Relaxed structures: P42/mnm GeO2(100) on C2/c Bi2Se3O10(11-1)

6 cells of GeO2(100) on 1 of Bi2Se3O10(11-1), with [001] along [1-10]; the film is strained by +4.3% and +0.7% in the plane and −2.3% along its normal. The learned potential PET-MAD placed the film on the substrate, for up to three pairs of terminations. DFT then relaxed up to 6 Å on each side of the interface, with the rest of the substrate held and the rest of the film rigid, and the same atoms of each slab alone.

The interface (16 Bi, 48 Ge, 176 O and 24 Se atoms), relaxed in r2SCAN+rVV10:
264
Lattice="8.7064 0 0 -2.7447 9.1611 0 0 0 53.76" pbc="T T F"
O 3.05 7.754 6.567
O 6.188 5.497 7.972
Se 2.712 7.432 8.105
Bi 6.235 7.984 8.242
O 1.624 0.677 8.401
O 2.115 5.893 8.384
Se -0.964 5.24 8.621
O 2.306 3.165 8.677
O 1.741 8.564 8.804
O 4.14 7.364 9.008
O -0.782 6.895 9.149
Bi 3.899 4.51 9.202
O 4.968 2.502 9.352
Se 1.447 1.942 9.52
O -1.273 4.345 10.027
O 6.042 8.704 10.255
Se 6.041 1.995 10.539
O 2.529 1.469 10.778
Bi 0.717 8.632 10.94
O 2.949 4.462 11.226
O 5.639 6.188 11.156
O 5.258 0.701 11.328
O 0.574 5.755 11.529
Se 5.594 7.814 11.659
O 5.679 3.176 11.785
O 2.769 7.121 11.861
O -0.115 2.681 12.019
Se 2.11 5.646 12.089
Bi 7.134 4.812 12.223
O -1.515 7.892 12.367
O 0.831 8.992 13.289
Bi 3.682 2.933 13.438
Se -0.012 2.122 13.561
O 2.219 5.062 13.624
O 8.053 0.618 13.812
O 5.199 4.529 13.993
O 1.557 1.923 14.054
Se 2.416 9.062 14.064
O 5.494 7.072 14.244
O -0.794 3.303 14.419
O 5.135 1.555 14.514
Bi -1.384 8.338 14.571
O -0.503 6.244 14.663
Se 4.705 5.822 15.09
O 1.954 8.22 15.471
O 3.295 3.468 15.587
Se 0.543 5.866 15.967
O 5.752 5.444 16.394
O 2.858 0.972 16.543
Bi 6.632 3.35 16.486
O 6.043 8.385 16.639
O -0.246 4.616 16.813
O 6.436 0.604 17.003
Se 2.832 2.626 16.993
O 0.049 7.159 17.064
O -0.06 1.909 17.246
O 3.03 6.626 17.433
Se 8.005 0.406 17.497
Bi 1.567 8.755 17.619
O 4.417 2.696 17.769
O 6.735 3.78 18.714
Bi -1.865 6.882 18.863
Se 3.147 6.07 18.986
O 5.378 9.011 19.049
O 2.506 4.567 19.237
O -0.348 8.478 19.419
Se -0.386 3.85 19.49
O 4.716 5.872 19.479
O 2.692 1.86 19.67
O 2.365 7.252 19.844
O -0.412 5.503 19.94
Bi 4.52 3.126 19.997
O 5.401 1.031 20.089
Se 1.903 0.61 20.516
O -0.849 3.007 20.896
O 6.454 7.417 21.012
Se 6.447 0.654 21.392
O 2.949 0.232 21.819
Bi 1.085 7.299 21.912
O 6.017 4.921 21.968
O 3.24 3.173 22.064
O 2.913 8.565 22.238
O 0.889 4.553 22.429
Se 5.991 6.575 22.418
O 5.953 1.947 22.489
O 3.099 5.858 22.671
O 0.227 1.414 22.859
Se 2.458 4.354 22.922
Bi 7.471 3.543 23.045
O -1.13 6.645 23.194
Bi 4.107 1.641 24.239
O 1.3 7.639 24.168
Se 0.34 0.894 24.426
O 2.568 3.803 24.463
O 5.724 8.533 24.645
O 5.479 3.37 24.659
Se 2.985 7.815 24.682
O 1.892 0.83 24.949
O 5.638 0.27 25.234
O 5.773 5.871 25.207
O -0.566 2.017 25.277
O -0.228 4.867 25.324
Bi -1.062 7.039 25.477
Se 5.037 4.517 25.91
O 2.942 6.948 26.154
O 3.938 2.112 26.428
Se 0.82 4.573 26.634
O 0.502 8.712 27.044
O 6.123 4.062 27.13
O 0.445 6.074 27.405
Bi 7.141 2.123 27.455
O 6.407 7.319 27.633
O 0.481 0.796 27.688
Se 3.476 1.143 27.747
O 0.031 3.53 27.719
Bi 2.026 7.492 28.064
O 5.003 0.707 28.398
Se -2.202 8.613 28.617
O -0.807 8.74 29.569
O 5.162 8.753 29.626
O 3.662 2.447 30.137
O 6.612 2.464 30.073
O 0.772 2.349 30.192
O 0.873 6.812 30.247
O 6.567 6.594 30.327
O 3.583 6.742 30.281
Ge -0.69 7.428 31.05
Ge 5.124 7.414 31.064
Ge 2.211 2.844 31.193
Ge -0.663 2.852 31.183
Ge 5.119 2.866 31.158
Ge 2.249 7.374 31.329
O 0.773 3.89 31.987
O 3.663 3.87 32.007
O 6.567 3.856 31.963
O -2.076 8.401 31.979
O 3.716 8.437 31.974
O 0.845 8.462 31.952
O 2.182 1.482 32.413
O 5.091 1.502 32.385
O 7.969 1.48 32.4
O -0.638 6.091 32.45
O 2.229 6.052 32.54
O 5.109 6.083 32.467
Ge 0.705 0.571 33.269
Ge 3.607 0.609 33.288
Ge 6.511 0.613 33.288
Ge 0.756 5.192 33.338
Ge 3.697 5.183 33.339
Ge 6.582 5.242 33.264
O 2.214 4.343 34.194
O -0.702 4.357 34.169
O 5.139 4.355 34.178
O -0.595 8.943 34.166
O 2.3 8.947 34.156
O 5.197 8.943 34.16
O 0.724 2.062 34.548
O 3.636 2.066 34.55
O 6.53 2.062 34.557
O 3.706 6.648 34.587
O 0.802 6.651 34.586
O 6.609 6.659 34.567
Ge -0.712 2.908 35.438
Ge 2.19 2.908 35.438
Ge 5.092 2.908 35.438
Ge -0.633 7.488 35.438
Ge 2.269 7.488 35.438
Ge 5.171 7.488 35.438
O 0.752 3.757 36.308
O 3.654 3.757 36.308
O 6.556 3.757 36.308
O -2.071 8.338 36.308
O 0.831 8.338 36.308
O 3.733 8.338 36.308
O 2.164 1.467 36.717
O 5.066 1.467 36.717
O 7.968 1.467 36.717
O -0.659 6.048 36.717
O 2.243 6.048 36.717
O 5.145 6.048 36.717
Ge 0.7 0.618 37.587
Ge 3.602 0.618 37.587
Ge 6.504 0.618 37.587
Ge 0.779 5.198 37.587
Ge 3.681 5.198 37.587
Ge 6.583 5.198 37.587
O -0.686 4.348 38.456
O 2.217 4.348 38.456
O 5.119 4.348 38.456
O -0.607 8.929 38.456
O 2.295 8.929 38.456
O 5.197 8.929 38.456
O 0.726 2.058 38.866
O 3.628 2.058 38.866
O 6.53 2.058 38.866
O 0.805 6.638 38.866
O 3.707 6.638 38.866
O 6.609 6.638 38.866
Ge -0.712 2.908 39.735
Ge 2.19 2.908 39.735
Ge 5.092 2.908 39.735
Ge -0.633 7.488 39.735
Ge 2.269 7.488 39.735
Ge 5.171 7.488 39.735
O 0.752 3.757 40.605
O 3.654 3.757 40.605
O 6.556 3.757 40.605
O -2.071 8.338 40.605
O 0.831 8.338 40.605
O 3.733 8.338 40.605
O 2.164 1.467 41.014
O 5.066 1.467 41.014
O 7.968 1.467 41.014
O -0.659 6.048 41.014
O 2.243 6.048 41.014
O 5.145 6.048 41.014
Ge 0.7 0.618 41.883
Ge 3.602 0.618 41.883
Ge 6.504 0.618 41.883
Ge 0.779 5.198 41.883
Ge 3.681 5.198 41.883
Ge 6.583 5.198 41.883
O -0.687 4.361 42.761
O 2.215 4.361 42.761
O 5.117 4.361 42.761
O -0.608 8.942 42.761
O 2.294 8.942 42.761
O 5.196 8.942 42.761
O 0.727 2.073 43.157
O 3.629 2.073 43.157
O 6.531 2.073 43.157
O 0.806 6.654 43.157
O 3.708 6.654 43.157
O 6.61 6.654 43.157
Ge -0.714 2.903 44.03
Ge 2.188 2.903 44.03
Ge 5.09 2.903 44.03
Ge -0.636 7.484 44.03
Ge 2.266 7.484 44.03
Ge 5.168 7.484 44.03
O 0.743 3.799 44.88
O 3.646 3.799 44.88
O 6.548 3.799 44.88
O -2.08 8.379 44.88
O 0.822 8.379 44.88
O 3.724 8.379 44.88
O 2.167 1.608 45.378
O 5.069 1.608 45.378
O 7.971 1.608 45.378
O -0.656 6.188 45.378
O 2.246 6.188 45.378
O 5.148 6.188 45.378
Ge 0.662 0.529 46.17
Ge 3.564 0.529 46.17
Ge 6.467 0.529 46.17
Ge 0.741 5.109 46.17
Ge 3.643 5.109 46.17
Ge 6.545 5.109 46.17
O 2.106 0.04 47.148
O 5.008 0.04 47.148
O 7.91 0.04 47.148
O -0.717 4.62 47.148
O 2.185 4.62 47.148
O 5.087 4.62 47.148

The strained slab of P42/mnm GeO2(100) alone (48 Ge and 96 O atoms), relaxed in r2SCAN+rVV10:
144
Lattice="8.7064 0 0 -2.7447 9.1611 0 0 0 30.24" pbc="T T F"
O 0.652 2.288 6.647
O 3.555 2.288 6.646
O 6.457 2.287 6.645
O 0.731 6.868 6.645
O 3.633 6.869 6.646
O 6.535 6.87 6.647
Ge -0.791 2.779 7.621
Ge 2.112 2.779 7.621
Ge 5.015 2.779 7.621
Ge -0.711 7.36 7.621
Ge 2.189 7.36 7.621
Ge 5.092 7.36 7.621
O 0.721 3.857 8.419
O 3.624 3.858 8.419
O 6.525 3.859 8.419
O -2.102 8.438 8.418
O 0.799 8.44 8.419
O 3.7 8.439 8.419
O 2.12 1.47 8.909
O 5.022 1.47 8.909
O 7.925 1.47 8.909
O -0.703 6.051 8.909
O 2.199 6.05 8.909
O 5.101 6.051 8.909
Ge 0.664 0.576 9.758
Ge 3.566 0.576 9.759
Ge 6.468 0.576 9.759
Ge 0.742 5.156 9.758
Ge 3.645 5.156 9.759
Ge 6.547 5.157 9.759
O -0.718 4.326 10.63
O 2.184 4.326 10.63
O 5.086 4.325 10.63
O -0.64 8.906 10.63
O 2.263 8.906 10.63
O 5.165 8.906 10.63
O 0.689 2.032 11.026
O 3.592 2.032 11.026
O 6.494 2.032 11.026
O 0.768 6.613 11.025
O 3.67 6.613 11.025
O 6.572 6.613 11.026
Ge -0.747 2.874 11.898
Ge 2.155 2.874 11.898
Ge 5.057 2.874 11.898
Ge -0.669 7.454 11.898
Ge 2.234 7.454 11.898
Ge 5.136 7.454 11.898
O 0.717 3.723 12.767
O 3.619 3.723 12.767
O 6.521 3.723 12.767
O -2.107 8.304 12.767
O 0.796 8.304 12.767
O 3.698 8.304 12.767
O 2.129 1.433 13.177
O 5.031 1.433 13.177
O 7.933 1.433 13.177
O -0.695 6.013 13.177
O 2.207 6.013 13.177
O 5.11 6.013 13.177
Ge 0.665 0.584 14.046
Ge 3.567 0.584 14.046
Ge 6.469 0.584 14.046
Ge 0.743 5.164 14.046
Ge 3.645 5.164 14.046
Ge 6.547 5.164 14.046
O -0.721 4.314 14.916
O 2.181 4.314 14.916
O 5.083 4.314 14.916
O -0.642 8.895 14.916
O 2.26 8.895 14.916
O 5.162 8.895 14.916
O 0.691 2.024 15.326
O 3.593 2.024 15.326
O 6.495 2.024 15.326
O 0.769 6.605 15.326
O 3.672 6.605 15.326
O 6.574 6.605 15.326
Ge -0.747 2.874 16.195
Ge 2.155 2.874 16.195
Ge 5.057 2.874 16.195
Ge -0.669 7.454 16.195
Ge 2.234 7.454 16.195
Ge 5.136 7.454 16.195
O 0.717 3.723 17.064
O 3.619 3.723 17.064
O 6.521 3.723 17.064
O -2.107 8.304 17.064
O 0.796 8.304 17.064
O 3.698 8.304 17.064
O 2.129 1.433 17.474
O 5.031 1.433 17.474
O 7.933 1.433 17.474
O -0.695 6.013 17.474
O 2.207 6.013 17.474
O 5.11 6.013 17.474
Ge 0.665 0.584 18.343
Ge 3.567 0.584 18.343
Ge 6.469 0.584 18.343
Ge 0.743 5.164 18.343
Ge 3.645 5.164 18.343
Ge 6.547 5.164 18.343
O -0.722 4.327 19.221
O 2.18 4.327 19.221
O 5.082 4.327 19.221
O -0.643 8.908 19.221
O 2.259 8.908 19.221
O 5.161 8.908 19.221
O 0.692 2.039 19.617
O 3.594 2.039 19.617
O 6.496 2.039 19.617
O 0.77 6.62 19.617
O 3.672 6.62 19.617
O 6.574 6.62 19.617
Ge -0.75 2.869 20.49
Ge 2.152 2.869 20.49
Ge 5.054 2.869 20.49
Ge -0.671 7.45 20.49
Ge 2.231 7.45 20.49
Ge 5.133 7.45 20.49
O 0.708 3.765 21.34
O 3.61 3.765 21.34
O 6.512 3.765 21.34
O -2.115 8.345 21.34
O 0.787 8.345 21.34
O 3.689 8.345 21.34
O 2.132 1.574 21.837
O 5.034 1.574 21.837
O 7.936 1.574 21.837
O -0.692 6.154 21.837
O 2.21 6.154 21.837
O 5.113 6.154 21.837
Ge 0.627 0.495 22.63
Ge 3.529 0.495 22.63
Ge 6.431 0.495 22.63
Ge 0.706 5.075 22.63
Ge 3.608 5.075 22.63
Ge 6.51 5.075 22.63
O 2.071 0.006 23.608
O 4.973 0.006 23.608
O 7.875 0.006 23.608
O -0.753 4.587 23.608
O 2.149 4.587 23.608
O 5.052 4.587 23.608
